Relaxed point defects in SrCu2Al3 (P6/mmm)

Each is one defect in a periodic cell, named by the atoms that it adds and removes. Nearby atoms may have rearranged, and its site needn't be the most stable one. Unless it was free, the lattice is the bulk crystal's, which may come from another functional.

One Sr vacancy (Al27Cu18Sr8), relaxed in r2SCAN:
53
Lattice="-8.2577 -4.7676 0 8.2577 -4.7676 0 0 0 12.2826" pbc="T T T"
Cu 0 -6.629 0
Sr -2.753 -4.768 0
Sr 2.753 -4.768 0
Cu -5.741 -3.315 0
Cu 5.741 -3.315 0
Cu 0 -2.906 0
Cu -2.516 -1.453 0
Cu 2.516 -1.453 0
Al -1.38 -7.146 2.047
Al 1.38 -7.146 2.047
Al -5.498 -4.768 2.047
Al 0 -4.768 1.968
Al 5.498 -4.768 2.047
Al -4.129 -2.384 1.968
Al -1.38 -2.39 2.047
Al 1.38 -2.39 2.047
Al 4.129 -2.384 1.968
Cu 0 -6.354 4.084
Sr -2.753 -4.768 4.085
Sr 2.753 -4.768 4.085
Cu -5.503 -3.177 4.084
Cu 0 -3.181 4.084
Cu 5.503 -3.177 4.084
Cu -2.755 -1.59 4.084
Cu 2.755 -1.59 4.084
Sr 0 0 4.062
Al -1.374 -7.155 6.141
Al 1.374 -7.155 6.141
Al -5.509 -4.768 6.141
Al 0 -4.768 6.141
Al 5.509 -4.768 6.141
Al -4.129 -2.384 6.141
Al -1.374 -2.38 6.141
Al 1.374 -2.38 6.141
Al 4.129 -2.384 6.141
Cu 0 -6.354 8.199
Sr -2.753 -4.768 8.197
Sr 2.753 -4.768 8.197
Cu -5.503 -3.177 8.199
Cu 0 -3.181 8.199
Cu 5.503 -3.177 8.199
Cu -2.755 -1.59 8.199
Cu 2.755 -1.59 8.199
Sr 0 0 8.221
Al -1.38 -7.146 10.236
Al 1.38 -7.146 10.236
Al -5.498 -4.768 10.236
Al 5.498 -4.768 10.236
Al -1.38 -2.39 10.236
Al 1.38 -2.39 10.236
Al 0 -4.768 10.314
Al -4.129 -2.384 10.314
Al 4.129 -2.384 10.314

One Cu vacancy (Al27Cu17Sr9), relaxed in r2SCAN:
53
Lattice="-8.2577 -4.7676 0 8.2577 -4.7676 0 0 0 12.2826" pbc="T T T"
Sr 0 -9.482 0
Sr -2.706 -4.794 0
Sr 2.706 -4.794 0
Cu -5.476 -3.195 0
Cu 5.476 -3.195 0
Cu 0 -3.145 0
Cu -2.753 -1.589 0
Cu 2.753 -1.589 0
Al -1.383 -7.155 2.037
Al 1.383 -7.155 2.037
Al -5.496 -4.767 2.043
Al 0 -4.76 2.037
Al 5.496 -4.767 2.043
Al -4.125 -2.392 2.043
Al -1.371 -2.376 2.043
Al 1.371 -2.376 2.043
Al 4.125 -2.392 2.043
Sr 0 -9.525 4.083
Cu 0 -6.357 4.105
Sr -2.744 -4.773 4.083
Sr 2.744 -4.773 4.083
Cu -5.498 -3.182 4.094
Cu 0 -3.17 4.094
Cu 5.498 -3.182 4.094
Cu -2.753 -1.589 4.095
Cu 2.753 -1.589 4.095
Al -1.382 -7.155 6.141
Al 1.382 -7.155 6.141
Al -5.498 -4.766 6.141
Al 0 -4.76 6.141
Al 5.498 -4.766 6.141
Al -4.126 -2.391 6.141
Al -1.371 -2.378 6.141
Al 1.371 -2.378 6.141
Al 4.126 -2.391 6.141
Sr 0 -9.525 8.2
Cu 0 -6.357 8.178
Sr -2.744 -4.773 8.2
Sr 2.744 -4.773 8.2
Cu -5.498 -3.182 8.189
Cu 0 -3.17 8.189
Cu 5.498 -3.182 8.189
Cu -2.753 -1.589 8.187
Cu 2.753 -1.589 8.187
Al -1.383 -7.155 10.245
Al 1.383 -7.155 10.245
Al -5.496 -4.767 10.239
Al 0 -4.76 10.245
Al 5.496 -4.767 10.239
Al -4.125 -2.392 10.239
Al -1.371 -2.376 10.239
Al 1.371 -2.376 10.239
Al 4.125 -2.392 10.239

One Al vacancy (Al26Cu18Sr9), relaxed in r2SCAN:
53
Lattice="-8.2577 -4.7676 0 8.2577 -4.7676 0 0 0 12.2826" pbc="T T T"
Cu -2.76 -7.926 0.001
Cu 0.008 -6.377 0.001
Sr -8.228 -4.768 0.014
Sr -2.782 -4.768 0.014
Cu 0.008 -3.158 0.001
Cu -2.76 -1.609 0.001
Al -1.376 -7.151 2.047
Al 1.406 -7.127 2.047
Al 4.099 -7.127 2.047
Al 0.018 -4.768 2.047
Al 5.487 -4.768 2.047
Al -1.376 -2.384 2.047
Al 1.406 -2.409 2.047
Al 4.099 -2.409 2.047
Cu -2.76 -7.926 4.093
Cu 2.753 -7.832 4.106
Cu 0.008 -6.377 4.093
Sr -8.228 -4.768 4.08
Sr -2.782 -4.768 4.08
Sr 2.753 -4.768 4.115
Cu 0.008 -3.158 4.093
Cu 2.753 -1.703 4.106
Cu -2.76 -1.609 4.093
Al -1.376 -7.151 6.136
Al -5.505 -4.768 6.085
Al -0.008 -4.768 6.125
Al 5.513 -4.768 6.125
Al -1.376 -2.384 6.136
Al -4.122 -7.153 6.164
Al 1.369 -7.15 6.164
Al -4.122 -2.382 6.164
Al 1.369 -2.385 6.164
Cu -5.505 -6.318 8.188
Cu -0.01 -6.342 8.188
Cu 5.515 -6.342 8.188
Sr -2.754 -4.768 8.188
Sr 2.753 -4.768 8.188
Cu -5.505 -3.217 8.188
Cu -0.01 -3.193 8.188
Cu 5.515 -3.193 8.188
Sr 0.001 0 8.188
Al -4.122 -7.153 10.213
Al -1.376 -7.151 10.241
Al 1.369 -7.15 10.213
Al -4.122 -2.382 10.213
Al -1.376 -2.384 10.241
Al 1.369 -2.385 10.213
Al -5.505 -4.768 10.292
Al -0.008 -4.768 10.252
Al 5.513 -4.768 10.252
Cu 2.753 -7.832 12.271
Sr 2.753 -4.768 12.262
Cu 2.753 -1.703 12.271
